Relaxed structures: P4mm BaTiO3(100) on P-4m2 HgCdTe2(001) [zincblende (100)]

5 cells of BaTiO3(100) on 4 of HgCdTe2(001), with [012] along [010]; the film is strained by +3.7% and +2.1% in the plane and −1.6% along its normal. The learned potential PET-MAD placed the film on the substrate, for up to three pairs of terminations. DFT then relaxed up to 6 Å on each side of the interface, with the rest of the substrate held and the rest of the film rigid, and the same atoms of each slab alone.

The interface (25 Ba, 16 Cd, 16 Hg, 75 O, 32 Te and 25 Ti atoms), relaxed in r2SCAN+rVV10:
189
Lattice="0 9.2178 0 -9.2178 0 0 0 0 57.6" pbc="T T F"
Hg 0.001 0.001 6.75
Hg -4.608 4.61 6.75
Te -4.607 1.976 6.857
Te -0.002 2.632 6.868
Te -9.216 6.585 6.857
Te -4.611 7.241 6.868
Cd -6.909 2.296 8.559
Cd -2.306 2.296 8.561
Cd -6.915 6.905 8.561
Cd -2.3 6.905 8.559
Te -6.902 4.601 10.193
Te -2.317 4.601 10.192
Te -6.925 9.21 10.192
Te -2.294 9.21 10.193
Hg -4.609 0 11.84
Hg 0 0 11.84
Hg -4.609 4.609 11.84
Hg 0 4.609 11.84
Te -4.609 2.304 13.486
Te 0 2.304 13.486
Te -4.609 6.913 13.486
Te 0 6.913 13.486
Cd -6.913 2.304 15.118
Cd -2.304 2.304 15.118
Cd -6.913 6.913 15.118
Cd -2.304 6.913 15.118
Te -6.913 0 16.75
Te -2.304 0 16.75
Te -6.913 4.609 16.75
Te -2.304 4.609 16.75
Hg -4.609 0 18.395
Hg 0 0 18.395
Hg -4.609 4.609 18.395
Hg 0 4.609 18.395
Te -4.609 2.304 20.041
Te 0 2.304 20.041
Te -4.609 6.913 20.041
Te 0 6.913 20.041
Cd -6.913 2.304 21.673
Cd -2.304 2.304 21.673
Cd -6.913 6.913 21.673
Cd -2.304 6.913 21.673
Te -6.913 0 23.305
Te -2.304 0 23.305
Te -6.913 4.609 23.305
Te -2.304 4.609 23.305
Hg -4.609 0 24.951
Hg 0 0 24.951
Hg -4.609 4.609 24.951
Hg 0 4.609 24.951
Te -9.209 2.318 26.613
Te -4.604 2.291 26.554
Te -9.169 6.9 26.614
Te -4.605 6.929 26.551
Cd -2.349 2.216 28.215
Cd -6.864 2.279 28.222
Cd -2.324 6.956 28.174
Cd -6.835 7.005 28.259
Te -2.717 4.622 29.836
Hg -0.065 4.616 29.831
Te -7.009 0.035 29.942
Te -6.623 4.61 29.897
Te -1.903 9.194 29.861
Hg -4.429 9.191 30.945
O -4.29 9.111 33.157
Ba -1.33 0.887 33.381
O -7.976 1.781 33.377
Ba -5.049 2.797 33.369
O -2.429 3.582 33.382
Ba -8.686 4.555 33.416
O -6.119 5.443 33.386
Ba -3.141 6.377 33.353
O -0.571 7.24 33.372
Ba -6.949 8.229 33.395
O -6.088 0.862 35.196
O -3.346 1.677 35.188
Ti -7.72 1.82 35.203
O -6.974 3.545 35.248
Ti -2.19 3.673 35.213
O -4.251 4.589 35.238
O -1.458 5.4 35.248
Ti -5.871 5.537 35.214
O -5.141 7.276 35.208
Ti -0.358 7.335 35.213
O -2.463 8.264 35.184
O -8.844 9.074 35.235
O -0.571 2.73 35.257
O -7.946 6.411 35.26
Ti -4.077 9.19 35.255
Ba -1.341 0.878 37.217
O -7.941 1.741 37.222
Ba -5.049 2.736 37.217
O -2.437 3.58 37.223
Ba -8.721 4.556 37.229
O -6.101 5.453 37.222
Ba -3.193 6.39 37.222
O -0.597 7.292 37.222
Ba -6.904 8.248 37.225
O -4.248 9.134 37.165
O -6.139 0.887 39.154
O -3.324 1.693 39.156
Ti -7.704 1.826 39.154
O -0.608 2.73 39.154
O -7.011 3.537 39.156
Ti -2.173 3.67 39.154
O -4.295 4.574 39.154
O -1.481 5.38 39.156
Ti -5.86 5.513 39.154
O -7.982 6.418 39.154
O -5.168 7.224 39.156
Ti -0.329 7.357 39.154
O -2.452 8.261 39.154
O -8.855 9.068 39.156
Ti -4.016 9.2 39.154
Ba -1.35 0.867 41.11
O -7.951 1.759 41.112
Ba -5.037 2.711 41.11
O -2.421 3.602 41.112
Ba -8.724 4.554 41.11
O -6.108 5.446 41.112
Ba -3.193 6.398 41.11
O -0.577 7.29 41.112
Ba -6.88 8.242 41.11
O -4.264 9.133 41.112
O -6.139 0.887 43.067
O -3.324 1.693 43.068
Ti -7.704 1.826 43.067
O -0.608 2.73 43.067
O -7.011 3.537 43.068
Ti -2.173 3.67 43.067
O -4.295 4.574 43.067
O -1.481 5.38 43.068
Ti -5.86 5.513 43.067
O -7.982 6.418 43.067
O -5.168 7.224 43.068
Ti -0.329 7.357 43.067
O -2.452 8.261 43.067
O -8.855 9.068 43.068
Ti -4.016 9.2 43.067
Ba -1.35 0.867 45.023
O -7.951 1.759 45.025
Ba -5.037 2.711 45.023
O -2.421 3.602 45.025
Ba -8.724 4.554 45.023
O -6.108 5.446 45.025
Ba -3.193 6.398 45.023
O -0.577 7.29 45.025
Ba -6.88 8.242 45.023
O -4.264 9.133 45.025
O -6.136 0.888 46.969
O -3.328 1.685 46.971
Ti -7.699 1.833 46.954
O -0.605 2.732 46.969
O -7.015 3.528 46.971
Ti -2.169 3.677 46.954
O -4.292 4.575 46.969
O -1.484 5.372 46.971
Ti -5.856 5.52 46.954
O -7.979 6.419 46.969
O -5.171 7.215 46.971
Ti -0.325 7.364 46.954
O -2.449 8.262 46.969
O -8.858 9.059 46.971
Ti -4.012 9.207 46.954
O -7.951 1.75 48.921
O -2.42 3.594 48.921
O -6.107 5.437 48.921
O -0.577 7.281 48.921
O -4.264 9.124 48.921
Ba -1.365 0.869 49.026
Ba -5.052 2.712 49.026
Ba -8.739 4.556 49.026
Ba -3.209 6.399 49.026
Ba -6.896 8.243 49.026
Ti -7.72 1.824 50.772
Ti -2.189 3.668 50.772
Ti -5.876 5.511 50.772
Ti -0.345 7.355 50.772
Ti -4.032 9.199 50.772
O -6.198 0.876 50.883
O -3.387 1.651 50.884
O -0.668 2.719 50.883
O -7.074 3.495 50.884
O -4.355 4.563 50.883
O -1.544 5.338 50.884
O -8.042 6.406 50.883
O -5.231 7.182 50.884
O -2.511 8.25 50.883
O -8.918 9.025 50.884

The strained slab of P4mm BaTiO3(100) alone (25 Ba, 75 O and 25 Ti atoms), relaxed in r2SCAN+rVV10:
125
Lattice="0 9.2178 0 -9.2178 0 0 0 0 30.72" pbc="T T F"
O -7.946 1.75 6.589
O -2.415 3.595 6.589
O -6.103 5.437 6.589
O -0.572 7.281 6.589
O -4.26 9.125 6.589
Ba -1.316 0.887 6.663
Ba -5.004 2.731 6.663
Ba -8.691 4.574 6.662
Ba -3.16 6.418 6.663
Ba -6.848 8.263 6.662
O -6.087 0.889 8.471
O -3.288 1.712 8.47
Ti -7.714 1.827 8.453
O -0.556 2.732 8.471
O -6.975 3.555 8.471
Ti -2.184 3.671 8.452
O -4.243 4.576 8.471
O -1.444 5.399 8.471
Ti -5.871 5.514 8.452
O -7.93 6.419 8.471
O -5.132 7.243 8.47
Ti -0.34 7.358 8.452
O -2.4 8.263 8.471
O -8.819 9.086 8.471
Ti -4.027 9.202 8.452
Ba -1.338 0.878 10.475
O -7.937 1.756 10.453
Ba -5.025 2.721 10.475
O -2.406 3.599 10.453
Ba -8.712 4.565 10.475
O -6.093 5.443 10.453
Ba -3.182 6.408 10.474
O -0.562 7.286 10.453
Ba -6.869 8.252 10.474
O -4.249 9.13 10.453
O -6.124 0.889 12.397
O -3.309 1.696 12.398
Ti -7.688 1.828 12.397
O -0.593 2.733 12.397
O -6.996 3.539 12.398
Ti -2.158 3.672 12.397
O -4.28 4.576 12.397
O -1.466 5.383 12.398
Ti -5.845 5.516 12.397
O -7.967 6.42 12.397
O -5.153 7.227 12.398
Ti -0.314 7.359 12.397
O -2.437 8.264 12.397
O -8.84 9.07 12.398
Ti -4.001 9.203 12.397
Ba -1.335 0.87 14.353
O -7.936 1.761 14.355
Ba -5.022 2.713 14.353
O -2.405 3.605 14.355
Ba -8.709 4.557 14.353
O -6.092 5.449 14.355
Ba -3.178 6.4 14.353
O -0.562 7.292 14.355
Ba -6.865 8.244 14.353
O -4.249 9.136 14.355
O -6.124 0.889 16.31
O -3.309 1.696 16.311
Ti -7.688 1.828 16.31
O -0.593 2.733 16.31
O -6.996 3.539 16.311
Ti -2.158 3.672 16.31
O -4.28 4.576 16.31
O -1.466 5.383 16.311
Ti -5.845 5.516 16.31
O -7.967 6.42 16.31
O -5.153 7.227 16.311
Ti -0.314 7.359 16.31
O -2.437 8.264 16.31
O -8.84 9.07 16.311
Ti -4.001 9.203 16.31
Ba -1.335 0.87 18.265
O -7.936 1.761 18.268
Ba -5.022 2.713 18.265
O -2.405 3.605 18.268
Ba -8.709 4.557 18.265
O -6.092 5.449 18.268
Ba -3.178 6.4 18.265
O -0.562 7.292 18.268
Ba -6.865 8.244 18.265
O -4.249 9.136 18.268
O -6.121 0.891 20.212
O -3.313 1.687 20.214
Ti -7.684 1.836 20.197
O -0.59 2.734 20.212
O -7 3.531 20.214
Ti -2.154 3.679 20.197
O -4.277 4.578 20.212
O -1.469 5.374 20.214
Ti -5.841 5.523 20.197
O -7.964 6.421 20.212
O -5.156 7.218 20.214
Ti -0.31 7.366 20.197
O -2.433 8.265 20.212
O -8.843 9.061 20.214
Ti -3.997 9.21 20.197
O -7.936 1.752 22.164
O -2.405 3.596 22.164
O -6.092 5.44 22.164
O -0.562 7.283 22.164
O -4.249 9.127 22.164
Ba -1.35 0.871 22.269
Ba -5.037 2.715 22.269
Ba -8.724 4.559 22.269
Ba -3.194 6.402 22.269
Ba -6.881 8.246 22.269
Ti -7.705 1.827 24.014
Ti -2.174 3.67 24.014
Ti -5.861 5.514 24.014
Ti -0.33 7.357 24.014
Ti -4.017 9.201 24.014
O -6.183 0.878 24.126
O -3.372 1.654 24.127
O -0.653 2.722 24.126
O -7.059 3.497 24.127
O -4.34 4.565 24.126
O -1.528 5.341 24.127
O -8.027 6.409 24.126
O -5.216 7.184 24.127
O -2.496 8.252 24.126
O -8.903 9.028 24.127

The strained slab of P4mm BaTiO3(100) alone (25 Ba, 75 O and 25 Ti atoms), relaxed in r2SCAN+rVV10:
125
Lattice="0 9.2178 0 -9.2178 0 0 0 0 30.72" pbc="T T F"
O -5.008 0.121 6.601
O -7.912 1.089 6.602
O -1.32 1.965 6.601
O -4.225 2.933 6.602
O -6.851 3.808 6.601
O -0.538 4.777 6.602
O -3.164 5.652 6.601
O -6.069 6.62 6.602
O -8.695 7.495 6.601
O -2.382 8.464 6.602
Ti -3.334 0.766 6.708
Ti -8.864 2.61 6.708
Ti -5.177 4.453 6.708
Ti -1.49 6.297 6.708
Ti -7.021 8.14 6.708
Ba -6.064 1.79 8.451
Ba -2.377 3.634 8.451
Ba -7.908 5.477 8.451
Ba -4.221 7.321 8.451
Ba -0.534 9.164 8.451
O -3.257 0.998 8.553
O -8.788 2.842 8.553
O -5.101 4.685 8.553
O -1.414 6.529 8.553
O -6.944 8.372 8.553
O -5.04 0.056 10.506
Ti -3.341 0.744 10.524
O -7.926 1.02 10.507
O -1.353 1.899 10.506
Ti -8.871 2.587 10.524
O -4.238 2.863 10.507
O -6.884 3.743 10.506
Ti -5.184 4.431 10.524
O -0.551 4.707 10.507
O -3.197 5.586 10.506
Ti -1.497 6.274 10.524
O -6.082 6.55 10.507
O -8.727 7.43 10.506
Ti -7.028 8.118 10.524
O -2.395 8.394 10.507
O -3.268 0.995 12.453
Ba -6.063 1.768 12.451
O -8.799 2.838 12.453
Ba -2.376 3.611 12.451
O -5.111 4.682 12.453
Ba -7.907 5.455 12.451
O -1.424 6.525 12.453
Ba -4.22 7.298 12.451
O -6.955 8.369 12.453
Ba -0.533 9.142 12.451
O -5.046 0.055 14.409
Ti -3.335 0.747 14.408
O -7.926 1.026 14.408
O -1.359 1.898 14.409
Ti -8.866 2.591 14.408
O -4.239 2.869 14.408
O -6.889 3.742 14.409
Ti -5.179 4.434 14.408
O -0.552 4.713 14.408
O -3.202 5.585 14.409
Ti -1.491 6.278 14.408
O -6.083 6.557 14.408
O -8.733 7.429 14.409
Ti -7.022 8.121 14.408
O -2.396 8.4 14.408
O -3.268 0.995 16.366
Ba -6.063 1.768 16.364
O -8.799 2.838 16.366
Ba -2.376 3.611 16.364
O -5.111 4.682 16.366
Ba -7.907 5.455 16.364
O -1.424 6.525 16.366
Ba -4.22 7.298 16.364
O -6.955 8.369 16.366
Ba -0.533 9.142 16.364
O -5.046 0.055 18.322
Ti -3.335 0.747 18.321
O -7.926 1.026 18.321
O -1.359 1.898 18.322
Ti -8.866 2.591 18.321
O -4.239 2.869 18.321
O -6.889 3.742 18.322
Ti -5.179 4.434 18.321
O -0.552 4.713 18.321
O -3.202 5.585 18.322
Ti -1.491 6.278 18.321
O -6.083 6.557 18.321
O -8.733 7.429 18.322
Ti -7.022 8.121 18.321
O -2.396 8.4 18.321
Ba -6.068 1.766 20.249
Ba -2.381 3.61 20.249
Ba -7.912 5.454 20.249
Ba -4.225 7.297 20.249
Ba -0.538 9.141 20.249
O -3.263 0.998 20.261
O -8.793 2.842 20.261
O -5.106 4.685 20.261
O -1.419 6.529 20.261
O -6.95 8.372 20.261
O -5.063 0.03 22.25
O -7.929 0.986 22.25
O -1.376 1.873 22.25
O -4.242 2.83 22.25
O -6.907 3.717 22.25
O -0.554 4.673 22.25
O -3.219 5.56 22.25
O -6.085 6.517 22.25
O -8.75 7.404 22.25
O -2.398 8.36 22.25
Ti -3.331 0.772 22.265
Ti -8.862 2.615 22.265
Ti -5.175 4.459 22.265
Ti -1.488 6.302 22.265
Ti -7.018 8.146 22.265
O -3.261 1.01 24.127
Ba -6.073 1.742 24.054
O -8.791 2.854 24.127
Ba -2.386 3.586 24.054
O -5.104 4.698 24.127
Ba -7.916 5.429 24.054
O -1.417 6.541 24.127
Ba -4.229 7.273 24.054
O -6.948 8.385 24.127
Ba -0.542 9.117 24.054
